Relaxed structures from a DFT study of an O vacancy near the interface of HfO2 on Si(001)

They can include metastable forms and reference structures, such as a clean host or a free molecule. Learned potentials proposed many of the starting structures, and made any amorphous part.

A periodic cell (H4Hf39O89Si104, charge +1, net moment 1 μB), relaxed in r2SCAN:
236
Lattice="10.8885 0 0 0 10.8885 0 -0.3885 -0.5417 31.6355" pbc="T T T"
O 1.228 4.147 0.22
O 1.354 9.326 0.16
Si 7.694 8.364 0.388
Si 0.208 10.475 0.413
Si 5.401 10.67 0.427
Si 2.414 3.044 0.53
Si 0 5.162 0.637
Si 7.464 3.165 0.714
Si 5.846 4.962 0.71
Si 2.417 8.192 0.683
Si 1.263 1.3 1.693
Si 9.362 9.473 1.693
Si 6.564 1.317 1.825
Si 9.331 3.995 1.913
Si 3.993 4.082 1.904
Si 6.729 6.774 1.884
Si 3.962 9.468 1.872
Si 1.16 6.719 1.956
Si 8.039 -0.034 3.107
Si 2.588 -0.008 3.173
Si 10.746 2.582 3.151
Si 5.315 8.098 3.224
Si 10.659 8.133 3.194
Si 5.24 2.637 3.265
Si 2.608 5.416 3.26
Si 8.081 5.447 3.284
Si 9.376 1.283 4.545
Si 1.214 3.997 4.529
Si 1.186 9.503 4.515
Si 6.692 9.498 4.523
Si 3.904 1.298 4.623
Si 6.651 4.042 4.561
Si 3.936 6.779 4.613
Si 9.408 6.786 4.645
Si 5.317 -0.06 5.916
Si 10.724 -0.059 5.921
Si 2.549 2.675 5.949
Si 8.024 2.671 5.903
Si 5.293 5.393 5.945
Si 10.781 5.383 5.925
Si 2.545 8.147 5.914
Si 8.012 8.149 5.94
Si 1.184 1.313 7.287
Si 6.662 1.313 7.288
Si 3.923 4.036 7.31
Si 9.388 4.036 7.263
Si 1.226 6.757 7.304
Si 6.654 6.777 7.284
Si 3.932 9.484 7.269
Si 9.374 9.485 7.313
Si 2.571 -0.041 8.617
Si 10.731 2.686 8.644
Si 8.033 5.412 8.611
Si 5.275 8.118 8.64
Si 8.011 -0.043 8.674
Si 5.296 2.67 8.658
Si 2.578 5.403 8.684
Si 10.733 8.112 8.661
Si 3.903 1.307 10.007
Si 9.38 1.339 10.014
Si 1.196 4.031 10.033
Si 6.676 4.068 9.976
Si 9.371 6.741 10.021
Si 3.953 6.763 10.038
Si 1.231 9.487 9.989
Si 6.618 9.476 10.018
Si -0.114 -0.019 11.338
Si 8.033 2.737 11.348
Si 5.242 -0.05 11.38
Si 2.559 2.663 11.394
Si 5.322 5.384 11.379
Si 10.737 5.396 11.405
Si 2.58 8.138 11.368
Si 7.961 8.075 11.359
Si 6.593 1.416 12.63
Si 9.366 9.485 12.585
Si 3.95 4.021 12.728
Si 1.255 6.759 12.727
Si 1.209 1.313 12.796
Si 9.379 4.048 12.797
Si 6.638 6.717 12.807
Si 3.897 9.475 12.793
Si 7.998 0.033 13.811
Si 10.702 8.141 13.957
Si 5.281 2.684 14.14
Si 2.659 5.401 14.1
Si 5.233 8.072 14.144
Si 2.557 -0.039 14.197
Si -0.112 2.715 14.173
Si 8.008 5.359 14.208
Si 6.691 9.585 15.159
Si 9.249 1.311 15.303
Si 9.48 6.76 15.409
Si 1.131 9.412 15.432
Si 1.322 4.083 15.526
Si 3.971 1.296 15.579
Si 6.605 4.013 15.614
Si 3.933 6.716 15.643
Si 8.127 8.336 16.436
Si 10.338 10.597 16.559
Si 0.348 5.865 16.715
Si 1.995 7.614 16.663
Si 5.564 -0.023 16.76
Si 7.692 2.282 16.792
Si 2.923 2.959 16.907
Si 5.152 5.197 17.109
O 9.189 9.482 17.211
O 6.65 1.095 17.344
O 7 7.646 17.346
O 4.041 4.014 17.599
O 10.593 0.431 18.025
H 8.395 2.827 17.981
O 5.013 9.888 17.987
H 2.17 8.046 18.069
O -0.015 5.428 18.231
O 2.367 2.334 18.321
O 5.739 5.759 18.541
Hf 5.966 8.008 19.021
Hf 9.221 10.24 19.3
O 7.695 9.008 19.422
Hf 0.983 1.405 19.461
O 3.9 7.896 19.593
O 1.662 10.302 19.56
Hf 3.666 10.004 19.713
O 10.566 2.853 19.791
O 8.074 0.908 19.884
O 4.315 1.067 19.948
O 8.57 6.176 19.855
O 5.953 3.026 20.029
Hf 10.103 4.878 19.959
Hf 3.92 3.175 20.181
O 10.099 8.758 20.308
Hf 6.804 4.973 20.425
O 2.461 4.565 20.492
O 8.483 3.796 20.637
O 6.498 7.142 20.744
O 5.464 9.741 20.653
O 10.473 0.392 20.792
Hf 6.236 0.903 20.773
O 2.07 1.977 21.081
O 4.795 5.072 21.054
Hf 3.333 6.628 21.142
Hf 8.363 7.863 21.163
Hf 9.189 2.034 21.358
O 0.326 5.296 21.547
Hf 0.844 9.596 21.481
O 1.508 7.663 21.594
O 2.937 10.091 21.655
O 7.591 9.936 21.908
O 7.295 1.967 22.173
O 4.037 2.89 22.24
Hf 1.644 3.823 22.275
O 4.401 7.682 22.35
O 9.119 6.371 22.428
O 6.873 4.968 22.488
O -0.242 2.832 22.556
O 5.238 0.5 22.669
Hf 3.195 0.896 22.745
Hf 5.67 9.139 22.761
O 3.025 5.437 22.945
O 10.157 8.756 22.852
Hf 0.146 6.793 22.992
Hf 5.004 4.522 23.222
O 7.384 7.987 23.248
O 1.049 -0.254 23.295
O 9.186 0.789 23.413
O 2.02 2.272 23.686
Hf 8.597 9.77 23.719
Hf 7.79 6.037 23.995
Hf 0.19 1.478 24.057
Hf 6.785 1.5 24.075
O 0.842 5.077 24.061
O 6.029 3.271 24.403
O 1.627 7.756 24.376
O 3.288 -0.22 24.522
O 5.677 6.013 24.523
O 6.656 10.375 24.464
O 9.917 6.697 24.844
O 4.936 8.62 24.788
Hf 2.608 6.002 24.945
O 3.636 4.23 25.117
O 8.511 4.465 25.202
Hf 1.661 9.604 25.295
O 0.186 2.9 25.489
O 5.12 1.376 25.621
Hf 10.476 4.851 25.746
O 8.865 9.646 25.725
O 0.721 0.443 25.825
O 8 1.526 25.78
O 7.616 7.071 25.833
Hf 4.78 10.311 25.92
Hf 5.642 7.276 26.105
Hf 4.317 2.989 26.454
O 1.384 5.651 26.544
O 3.626 6.847 26.514
Hf 9.373 7.781 26.545
Hf 7.726 3.326 26.798
O 0.328 8.709 26.767
O 3.041 9.536 26.844
O 5.873 4.21 26.893
O 6.257 9.25 27.065
Hf 8.003 -0.085 27.303
Hf 0.376 1.926 27.273
O 9.718 3.407 27.325
O 2.423 2.649 27.371
O 9.859 6.017 27.508
O 9.878 0.467 27.899
O 4.474 0.342 27.987
O 7.07 1.73 28.01
Hf 2.272 6.648 28.111
O 6.126 6.758 28.124
O 8.86 8.878 28.251
O 7.786 4.345 28.708
O 3.613 5.275 28.68
Hf -0.128 9.649 28.696
O 4.689 2.955 28.758
Hf 5.812 4.912 28.872
Hf 3.255 9.838 28.899
Hf 10.015 4.63 29.016
O 1.66 8.522 29.011
O 0.458 2.954 29.075
O 6.963 -0.4 29.204
Hf 2.43 3.604 29.181
O 1.137 5.358 29.178
Hf 6.511 8.491 29.189
Hf 5.639 1.2 29.305
O 4.473 8.427 29.261
O 7.599 7.363 30.491
O 10.304 10.27 30.513
O 4.437 -0.078 30.645
O 2.748 2.353 30.707
O 5.364 4.87 30.789
H 7.271 2.289 30.86
O 9.755 5.091 30.916
H 2.669 6.986 31.143
O 6.137 8.993 31.541

A periodic cell (H4Hf39O89Si104, charge +2), relaxed in r2SCAN:
236
Lattice="10.8885 0 0 0 10.8885 0 -0.3885 -0.5417 31.6355" pbc="T T T"
O 1.282 4.184 0.137
O 1.352 9.331 0.167
Si 7.728 8.35 0.397
Si 0.217 10.488 0.43
Si 5.437 10.646 0.43
Si 2.411 3.022 0.51
Si 0.023 5.158 0.61
Si 7.479 3.167 0.693
Si 5.857 4.965 0.697
Si 2.424 8.196 0.67
Si 1.269 1.305 1.707
Si 9.377 9.473 1.701
Si 6.59 1.312 1.809
Si 9.361 3.985 1.894
Si 4.003 4.066 1.872
Si 1.175 6.711 1.938
Si 6.748 6.765 1.881
Si 3.983 9.455 1.863
Si 8.052 -0.036 3.107
Si 2.612 -0.012 3.165
Si 5.255 2.63 3.245
Si 10.754 2.58 3.161
Si 2.622 5.402 3.239
Si 5.332 8.089 3.221
Si 10.681 8.127 3.187
Si 8.109 5.438 3.27
Si 9.387 1.276 4.548
Si 1.23 3.996 4.525
Si 6.67 4.035 4.544
Si 1.207 9.497 4.506
Si 6.704 9.493 4.52
Si 3.925 1.296 4.615
Si 3.949 6.765 4.6
Si 9.427 6.781 4.637
Si 5.332 -0.063 5.913
Si 10.743 -0.067 5.916
Si 2.566 2.67 5.942
Si 8.036 2.667 5.899
Si 5.311 5.385 5.933
Si 10.798 5.381 5.921
Si 2.563 8.138 5.904
Si 8.029 8.144 5.933
Si 1.2 1.309 7.28
Si 6.676 1.31 7.286
Si 3.941 4.032 7.303
Si 9.402 4.033 7.257
Si 1.242 6.755 7.299
Si 6.668 6.771 7.275
Si 3.946 9.477 7.262
Si 9.391 9.479 7.308
Si 2.585 -0.046 8.612
Si 10.745 2.682 8.637
Si 8.047 5.408 8.605
Si 5.291 8.113 8.633
Si 8.028 -0.047 8.668
Si 5.31 2.665 8.655
Si 2.595 5.4 8.678
Si 10.748 8.108 8.657
Si 3.916 1.302 10.002
Si 9.395 1.336 10.009
Si 1.211 4.028 10.026
Si 6.691 4.065 9.972
Si 9.386 6.737 10.016
Si 3.968 6.76 10.033
Si 1.244 9.485 9.986
Si 6.633 9.473 10.012
Si -0.1 -0.021 11.335
Si 8.047 2.734 11.345
Si 5.257 -0.053 11.375
Si 2.572 2.66 11.388
Si -0.137 5.393 11.4
Si 5.335 5.381 11.375
Si 2.595 8.135 11.364
Si 7.975 8.072 11.353
Si 6.605 1.413 12.627
Si 9.378 9.484 12.58
Si 3.963 4.018 12.723
Si 1.269 6.756 12.724
Si 1.222 1.313 12.792
Si 9.393 4.047 12.793
Si 6.652 6.715 12.803
Si 3.911 9.473 12.79
Si 8.009 0.03 13.81
Si 10.715 8.142 13.95
Si 5.292 2.682 14.138
Si 2.672 5.397 14.097
Si 5.248 8.07 14.141
Si 2.571 -0.038 14.193
Si -0.099 2.714 14.17
Si 8.021 5.358 14.205
Si 6.701 9.584 15.161
Si 9.259 1.313 15.299
Si 9.493 6.762 15.403
Si 1.145 9.414 15.426
Si 1.335 4.082 15.528
Si 3.981 1.296 15.582
Si 6.616 4.011 15.611
Si 3.946 6.715 15.639
Si 8.145 8.339 16.431
Si 10.354 10.602 16.552
Si 0.363 5.872 16.705
Si 2.01 7.619 16.659
Si 5.575 -0.021 16.763
Si 7.703 2.281 16.79
Si 2.936 2.962 16.912
Si 5.162 5.196 17.104
O 9.204 9.489 17.215
O 6.663 1.093 17.353
O 7.028 7.654 17.361
O 4.053 4.016 17.618
O 10.611 0.441 18.023
H 8.407 2.828 17.977
O 5.024 9.894 18.005
H 2.183 8.052 18.065
O -0.003 5.441 18.227
O 2.392 2.343 18.341
O 5.75 5.765 18.539
Hf 5.969 8.019 19.009
Hf 9.23 10.251 19.286
O 7.689 9.035 19.439
Hf 0.988 1.412 19.457
O 3.901 7.901 19.605
O 1.665 10.31 19.574
Hf 3.667 10.007 19.717
O 10.577 2.866 19.797
O 8.085 0.919 19.879
Hf 10.112 4.894 19.943
O 8.583 6.202 19.858
O 4.319 1.069 19.973
O 5.95 3.039 20.017
Hf 3.923 3.179 20.159
O 10.103 8.771 20.302
Hf 6.795 4.986 20.4
O 2.463 4.57 20.501
O 8.483 3.817 20.614
O 6.498 7.149 20.734
O 5.452 9.746 20.677
O 10.477 0.406 20.797
Hf 6.249 0.895 20.769
O 2.075 1.987 21.088
O 4.793 5.079 21.056
Hf 3.344 6.633 21.146
Hf 8.365 7.868 21.144
Hf 9.189 2.058 21.334
O 0.322 5.307 21.546
Hf 0.84 9.609 21.483
O 1.508 7.676 21.607
O 2.928 10.111 21.673
O 7.562 9.995 21.933
O 7.293 1.995 22.151
O 4.055 2.892 22.245
Hf 1.64 3.831 22.266
O 9.113 6.381 22.432
O 4.397 7.692 22.364
O 6.859 4.987 22.476
O -0.242 2.832 22.557
O 5.249 0.521 22.69
Hf 3.208 0.924 22.735
O 10.131 8.762 22.839
Hf 5.651 9.158 22.768
O 3.034 5.429 22.96
Hf 0.146 6.808 22.98
Hf 5.01 4.506 23.225
O 7.366 8.009 23.233
O 1.017 -0.276 23.335
O 9.162 0.81 23.432
O 2.015 2.274 23.686
Hf 8.584 9.785 23.712
Hf 0.187 1.476 24.041
Hf 6.789 1.509 24.039
Hf 7.761 6.059 23.962
O 0.836 5.099 24.06
O 6.122 3.304 24.414
O 1.623 7.767 24.404
O 3.28 -0.206 24.527
O 5.632 6.024 24.528
O 6.651 10.398 24.505
O 9.915 6.726 24.835
O 4.919 8.645 24.813
Hf 2.608 5.997 24.946
O 3.615 4.206 25.152
O 8.495 4.512 25.182
Hf 1.667 9.623 25.304
O 0.149 2.928 25.453
O 5.088 1.428 25.628
Hf 10.452 4.879 25.727
O 8.878 9.665 25.737
O 8 1.535 25.781
O 7.586 7.103 25.801
O 0.737 0.478 25.869
Hf 4.772 10.351 25.929
Hf 5.614 7.286 26.102
Hf 4.24 2.976 26.526
O 1.365 5.654 26.547
O 3.601 6.857 26.535
Hf 9.348 7.774 26.491
Hf 7.646 3.359 26.72
O 0.303 8.707 26.817
O 5.796 4.225 26.892
O 3.035 9.578 26.871
O 6.296 9.318 27.066
Hf 0.291 1.999 27.225
Hf 7.95 -0.051 27.257
O 9.648 3.43 27.283
O 2.331 2.63 27.436
O 9.818 6.034 27.485
O 9.924 0.412 27.921
O 4.473 0.366 28.015
O 7.04 1.753 27.983
Hf 2.221 6.66 28.108
O 6.149 6.778 28.115
O 8.803 8.787 28.294
O 7.738 4.363 28.668
O 3.536 5.272 28.685
Hf -0.285 9.566 28.712
O 4.663 2.965 28.781
Hf 5.767 4.936 28.862
Hf 9.91 4.648 28.999
O 1.646 8.688 29.04
Hf 3.362 9.791 28.96
O 0.357 2.972 29.062
O 6.994 -0.371 29.206
Hf 2.32 3.626 29.235
O 1.059 5.398 29.169
O 4.537 8.387 29.229
Hf 6.615 8.493 29.194
Hf 5.655 1.232 29.326
O 7.667 7.357 30.498
O 10.328 10.297 30.519
O 4.451 -0.115 30.639
O 2.682 2.259 30.657
H 7.276 2.292 30.832
O 5.362 4.899 30.78
O 9.732 5.082 30.909
H 2.655 7.017 31.098
O 6.172 8.974 31.509

A periodic cell (H4Hf39O89Si104), relaxed in r2SCAN:
236
Lattice="10.8885 0 0 0 10.8885 0 -0.3885 -0.5417 31.6355" pbc="T T T"
O 1.337 9.326 0.153
O 1.208 4.142 0.265
Si 7.672 8.381 0.386
Si 0.193 10.48 0.397
Si 5.4 10.714 0.43
Si 2.418 3.064 0.543
Si -0.009 5.177 0.646
Si 7.463 3.174 0.731
Si 5.844 4.969 0.716
Si 2.413 8.208 0.679
Si 1.258 1.306 1.681
Si 9.355 9.479 1.691
Si 6.562 1.335 1.851
Si 9.321 4.015 1.925
Si 3.993 4.098 1.923
Si 6.717 6.789 1.887
Si 3.952 9.496 1.862
Si 1.157 6.737 1.96
Si 8.038 -0.025 3.111
Si 10.743 2.593 3.145
Si 2.576 0.006 3.17
Si 5.3 8.118 3.218
Si 10.651 8.146 3.195
Si 5.236 2.655 3.283
Si 2.603 5.434 3.267
Si 8.068 5.465 3.29
Si 9.374 1.296 4.544
Si 1.208 4.009 4.527
Si 1.178 9.516 4.516
Si 6.683 9.509 4.522
Si 3.893 1.309 4.625
Si 6.645 4.059 4.573
Si 3.929 6.8 4.616
Si 9.401 6.8 4.648
Si 5.309 -0.049 5.915
Si 10.719 -0.045 5.922
Si 2.541 2.688 5.95
Si 8.021 2.683 5.905
Si 5.284 5.412 5.949
Si 10.774 5.394 5.924
Si 2.537 8.162 5.917
Si 8.004 8.162 5.94
Si 1.178 1.325 7.288
Si 6.656 1.325 7.286
Si 3.916 4.05 7.31
Si 9.383 4.047 7.265
Si 1.218 6.768 7.303
Si 6.648 6.791 7.287
Si 3.926 9.496 7.271
Si 9.367 9.498 7.312
Si 2.565 -0.028 8.617
Si 10.725 2.697 8.645
Si 8.027 5.423 8.61
Si 5.268 8.13 8.641
Si 8.004 -0.032 8.673
Si 5.289 2.681 8.655
Si 2.57 5.414 8.684
Si 10.725 8.123 8.659
Si 3.898 1.318 10.006
Si 9.374 1.348 10.012
Si 1.19 4.041 10.033
Si 6.67 4.079 9.973
Si 3.946 6.773 10.036
Si 9.365 6.751 10.021
Si 1.224 9.498 9.986
Si 6.612 9.487 10.018
Si -0.12 -0.011 11.336
Si 8.027 2.746 11.344
Si 5.236 -0.04 11.378
Si 2.553 2.673 11.393
Si 5.316 5.393 11.376
Si 10.73 5.406 11.404
Si 2.572 8.148 11.364
Si 7.955 8.084 11.358
Si 6.589 1.425 12.626
Si 9.362 9.492 12.584
Si 3.945 4.03 12.725
Si 1.249 6.768 12.724
Si 1.202 1.321 12.793
Si 9.372 4.056 12.793
Si 6.632 6.725 12.806
Si 3.89 9.483 12.788
Si 7.994 0.042 13.807
Si 10.695 8.147 13.957
Si 5.278 2.693 14.134
Si 2.652 5.411 14.095
Si 5.226 8.081 14.141
Si 2.55 -0.033 14.192
Si -0.12 2.723 14.168
Si 8.003 5.366 14.206
Si 6.688 9.592 15.152
Si 9.244 1.317 15.301
Si 9.474 6.765 15.41
Si 1.125 9.418 15.43
Si 1.316 4.09 15.517
Si 3.967 1.302 15.567
Si 6.6 4.021 15.61
Si 3.928 6.723 15.639
Si 8.117 8.34 16.434
Si 10.33 10.599 16.557
Si 0.342 5.867 16.717
Si 1.989 7.619 16.659
Si 5.556 -0.018 16.75
Si 7.687 2.289 16.789
Si 2.914 2.961 16.893
Si 5.145 5.202 17.105
O 9.183 9.483 17.2
O 6.642 1.103 17.328
O 6.982 7.648 17.329
O 4.031 4.018 17.571
O 10.586 0.429 18.019
H 8.388 2.832 17.978
O 5.003 9.887 17.962
H 2.168 8.051 18.063
O -0.016 5.424 18.229
O 2.347 2.324 18.288
O 5.731 5.759 18.533
Hf 5.967 8.005 19.028
Hf 9.222 10.235 19.304
O 7.707 8.991 19.403
Hf 0.986 1.405 19.461
O 1.663 10.299 19.543
O 3.899 7.891 19.576
Hf 3.667 10.003 19.703
O 10.565 2.848 19.777
O 8.569 6.161 19.845
O 8.073 0.901 19.874
O 4.323 1.064 19.923
O 5.963 3.02 20.024
Hf 10.105 4.87 19.967
Hf 3.932 3.17 20.206
O 10.104 8.75 20.307
Hf 6.816 4.964 20.436
O 2.469 4.561 20.483
O 8.492 3.785 20.645
O 5.479 9.729 20.619
O 6.506 7.137 20.742
O 10.474 0.386 20.779
Hf 6.236 0.895 20.769
O 2.078 1.974 21.069
O 4.803 5.064 21.051
Hf 3.328 6.621 21.136
Hf 8.37 7.859 21.169
Hf 9.193 2.018 21.367
O 0.336 5.295 21.543
Hf 0.854 9.59 21.476
O 1.514 7.656 21.586
O 2.951 10.075 21.635
O 7.61 9.911 21.888
O 7.297 1.95 22.17
O 4.044 2.881 22.241
Hf 1.649 3.821 22.279
O 4.411 7.672 22.327
O 9.129 6.368 22.418
O -0.24 2.837 22.546
O 6.892 4.965 22.485
O 5.233 0.472 22.646
Hf 5.685 9.122 22.749
Hf 3.184 0.874 22.753
O 3.028 5.436 22.935
O 10.18 8.757 22.859
Hf 0.15 6.784 23.003
O 1.075 -0.222 23.245
Hf 5.016 4.531 23.222
O 7.404 7.979 23.247
O 9.2 0.782 23.394
O 2.025 2.277 23.679
Hf 8.61 9.764 23.721
Hf 7.82 6.025 24.014
Hf 0.193 1.489 24.069
Hf 6.793 1.499 24.086
O 0.852 5.058 24.057
O 6.026 3.268 24.384
O 1.631 7.746 24.362
O 6.661 10.365 24.442
O 3.283 -0.229 24.515
O 5.707 6.008 24.512
O 4.948 8.605 24.75
O 9.919 6.672 24.841
Hf 2.612 5.994 24.945
O 3.662 4.238 25.102
O 8.533 4.436 25.205
Hf 1.653 9.587 25.301
O 0.228 2.872 25.521
O 5.13 1.367 25.584
O 8.869 9.63 25.71
O 0.687 0.403 25.776
O 8.002 1.52 25.765
Hf 10.497 4.815 25.76
O 7.631 7.054 25.845
Hf 4.804 10.297 25.884
Hf 5.654 7.273 26.101
Hf 4.352 2.988 26.432
O 1.399 5.644 26.54
O 3.64 6.839 26.497
Hf 9.387 7.78 26.579
Hf 7.772 3.297 26.826
O 0.345 8.691 26.756
O 3.067 9.5 26.804
O 5.914 4.191 26.892
O 6.201 9.204 27.054
Hf 8.051 -0.123 27.338
Hf 0.444 1.837 27.334
O 9.749 3.381 27.346
O 2.478 2.663 27.35
O 9.88 5.994 27.512
O 4.486 0.36 27.939
O 9.87 0.48 27.9
O 7.115 1.712 28.026
Hf 2.299 6.642 28.111
O 6.099 6.743 28.119
O 8.845 8.901 28.212
O 7.809 4.337 28.731
O 3.646 5.275 28.676
Hf -0.019 9.674 28.718
O 4.72 2.957 28.758
Hf 3.192 9.904 28.802
Hf 5.838 4.896 28.874
Hf 10.057 4.614 29.017
O 1.674 8.469 28.994
O 0.505 2.951 29.087
O 6.943 -0.428 29.19
Hf 2.474 3.6 29.164
O 1.171 5.349 29.182
Hf 6.424 8.485 29.181
Hf 5.645 1.184 29.282
O 4.426 8.472 29.312
O 7.534 7.36 30.494
O 10.259 10.267 30.514
O 4.482 -0.001 30.663
O 2.787 2.423 30.742
O 5.366 4.862 30.795
H 7.28 2.289 30.887
O 9.766 5.097 30.917
H 2.672 6.985 31.157
O 6.134 9.028 31.584

A periodic cell (H4Hf39O89Si104, charge +2), relaxed in HSE06:
236
Lattice="10.8885 0 0 0 10.8885 0 -0.3885 -0.5417 31.6355" pbc="T T T"
O 1.26 4.171 0.183
O 1.352 9.334 0.196
Si 7.72 8.363 0.418
Si 0.218 10.49 0.443
Si 5.433 10.649 0.448
Si 2.404 3.03 0.533
Si 0.013 5.159 0.63
Si 7.468 3.171 0.735
Si 5.854 4.966 0.716
Si 2.418 8.201 0.704
Si 1.264 1.308 1.724
Si 9.374 9.481 1.717
Si 6.577 1.313 1.837
Si 9.35 3.994 1.916
Si 3.998 4.072 1.892
Si 6.739 6.772 1.894
Si 3.977 9.464 1.886
Si 1.165 6.713 1.96
Si 8.047 -0.032 3.123
Si 2.604 -0.005 3.182
Si 10.747 2.584 3.172
Si 5.325 8.092 3.237
Si 10.671 8.131 3.202
Si 5.243 2.634 3.262
Si 2.615 5.406 3.255
Si 8.097 5.445 3.284
Si 1.224 3.998 4.535
Si 1.199 9.5 4.516
Si 6.699 9.495 4.531
Si 3.915 1.3 4.631
Si 9.38 1.281 4.559
Si 6.66 4.039 4.553
Si 3.942 6.769 4.612
Si 9.416 6.786 4.65
Si 5.325 -0.061 5.92
Si 10.735 -0.064 5.922
Si 8.027 2.671 5.904
Si 5.302 5.387 5.94
Si 10.79 5.383 5.926
Si 2.554 8.141 5.912
Si 8.02 8.147 5.943
Si 2.557 2.674 5.953
Si 1.192 1.31 7.285
Si 6.669 1.312 7.288
Si 3.933 4.034 7.308
Si 9.394 4.035 7.259
Si 1.234 6.757 7.302
Si 6.66 6.773 7.279
Si 3.939 9.479 7.265
Si 9.383 9.482 7.313
Si 2.577 -0.046 8.611
Si 10.736 2.684 8.636
Si 8.039 5.409 8.604
Si 5.282 8.115 8.632
Si 8.019 -0.044 8.668
Si 5.302 2.666 8.654
Si 2.586 5.402 8.678
Si 10.741 8.109 8.657
Si 3.909 1.302 9.998
Si 9.386 1.337 10.006
Si 1.202 4.029 10.021
Si 6.683 4.066 9.967
Si 9.378 6.737 10.012
Si 3.96 6.762 10.029
Si 1.237 9.485 9.982
Si 6.624 9.474 10.007
Si -0.108 -0.021 11.327
Si 8.04 2.735 11.337
Si 7.966 8.072 11.342
Si 5.249 -0.054 11.367
Si 2.562 2.658 11.377
Si 5.327 5.381 11.366
Si 10.744 5.393 11.392
Si 2.587 8.136 11.357
Si 6.598 1.413 12.614
Si 9.369 9.482 12.566
Si 3.954 4.014 12.707
Si 1.262 6.755 12.712
Si 1.214 1.312 12.78
Si 9.387 4.046 12.783
Si 6.646 6.716 12.789
Si 3.903 9.473 12.78
Si 8.001 0.027 13.793
Si 10.707 8.141 13.932
Si 5.283 2.681 14.118
Si 2.664 5.393 14.078
Si 5.24 8.068 14.124
Si 2.562 -0.039 14.179
Si -0.105 2.713 14.156
Si 8.013 5.359 14.187
Si 6.691 9.583 15.145
Si 9.254 1.307 15.279
Si 9.485 6.765 15.383
Si 1.134 9.41 15.406
Si 1.329 4.081 15.508
Si 3.974 1.297 15.561
Si 6.607 4.013 15.585
Si 3.939 6.707 15.611
Si 8.14 8.344 16.415
Si 10.346 10.597 16.539
Si 2.003 7.609 16.626
Si 5.565 -0.019 16.745
Si 0.353 5.869 16.682
Si 7.693 2.28 16.753
Si 2.932 2.964 16.891
Si 5.157 5.195 17.084
O 9.196 9.49 17.202
O 6.653 1.098 17.316
O 7.024 7.668 17.348
O 4.049 4.017 17.586
H 8.394 2.823 17.942
O 10.611 0.428 18.011
H 2.197 8.037 18.03
O 5.019 9.909 17.997
O -0.021 5.442 18.2
O 2.387 2.342 18.316
O 5.746 5.764 18.516
Hf 5.972 8.022 18.997
Hf 9.228 10.248 19.278
Hf 0.992 1.412 19.44
O 7.694 9.026 19.436
O 3.905 7.914 19.6
O 1.672 10.317 19.569
Hf 3.675 10.016 19.721
O 10.581 2.867 19.786
O 8.082 0.91 19.879
Hf 10.114 4.896 19.926
O 8.587 6.198 19.867
O 4.316 1.079 19.983
O 5.945 3.037 20.037
Hf 3.919 3.188 20.17
O 10.097 8.78 20.309
Hf 6.797 4.989 20.401
O 2.466 4.584 20.504
O 8.486 3.815 20.59
O 6.499 7.144 20.715
O 5.459 9.762 20.676
O 10.482 0.41 20.779
Hf 6.246 0.911 20.772
O 2.077 2.002 21.071
O 4.794 5.083 21.054
Hf 3.35 6.643 21.147
Hf 8.359 7.869 21.144
Hf 9.195 2.062 21.313
O 0.316 5.306 21.54
Hf 0.839 9.612 21.478
O 1.508 7.68 21.606
O 2.925 10.121 21.667
O 7.569 9.974 21.937
O 7.314 1.984 22.156
O 4.039 2.906 22.244
Hf 1.637 3.836 22.261
O 9.115 6.392 22.439
O 4.404 7.703 22.359
O -0.243 2.825 22.548
O 6.862 4.991 22.475
O 5.251 0.534 22.689
Hf 3.205 0.93 22.729
O 10.143 8.766 22.846
Hf 5.659 9.165 22.769
O 3.037 5.442 22.957
Hf 0.145 6.811 22.979
Hf 5.01 4.515 23.221
O 7.366 8.003 23.234
O 1.029 -0.268 23.328
O 9.17 0.797 23.446
O 2.011 2.276 23.673
Hf 8.585 9.776 23.716
Hf 0.186 1.476 24.034
Hf 6.794 1.508 24.043
Hf 7.766 6.055 23.968
O 0.842 5.105 24.059
O 6.093 3.289 24.395
O 1.622 7.77 24.409
O 3.29 -0.204 24.526
O 5.651 6.021 24.532
O 6.655 10.396 24.49
O 9.917 6.716 24.839
O 4.93 8.644 24.821
Hf 2.607 6.002 24.941
O 3.626 4.221 25.147
O 8.499 4.503 25.197
Hf 1.677 9.63 25.299
O 0.152 2.923 25.453
O 5.101 1.42 25.649
Hf 10.459 4.875 25.728
O 8.877 9.655 25.742
O 7.995 1.528 25.795
O 7.597 7.1 25.803
O 0.743 0.479 25.859
Hf 4.776 10.346 25.933
Hf 5.629 7.285 26.106
Hf 4.258 2.986 26.512
O 1.376 5.651 26.545
O 3.607 6.859 26.531
Hf 9.36 7.77 26.497
Hf 7.674 3.35 26.752
O 0.305 8.712 26.824
O 5.823 4.208 26.903
O 3.039 9.591 26.874
O 6.303 9.309 27.067
Hf 0.313 1.995 27.22
Hf 7.968 -0.059 27.267
O 9.677 3.432 27.291
O 2.354 2.62 27.428
O 9.839 6.028 27.49
O 9.949 0.402 27.924
O 4.494 0.343 28.03
O 7.074 1.744 28.011
Hf 2.24 6.646 28.102
O 6.16 6.766 28.121
O 8.818 8.785 28.296
O 7.758 4.355 28.677
O 3.559 5.259 28.673
Hf -0.269 9.558 28.72
O 4.676 2.948 28.779
Hf 5.782 4.921 28.872
Hf 9.944 4.643 29.007
O 1.663 8.677 29.037
Hf 3.38 9.78 28.965
O 0.388 2.965 29.056
O 7.005 -0.385 29.206
Hf 2.348 3.613 29.228
O 1.09 5.38 29.169
O 4.554 8.38 29.236
Hf 6.623 8.484 29.197
Hf 5.675 1.217 29.329
O 7.66 7.37 30.523
O 10.345 10.289 30.528
O 4.459 -0.118 30.65
O 2.68 2.282 30.683
O 5.372 4.868 30.789
H 7.265 2.292 30.875
O 9.751 5.076 30.913
H 2.654 7.022 31.138
O 6.17 8.984 31.536
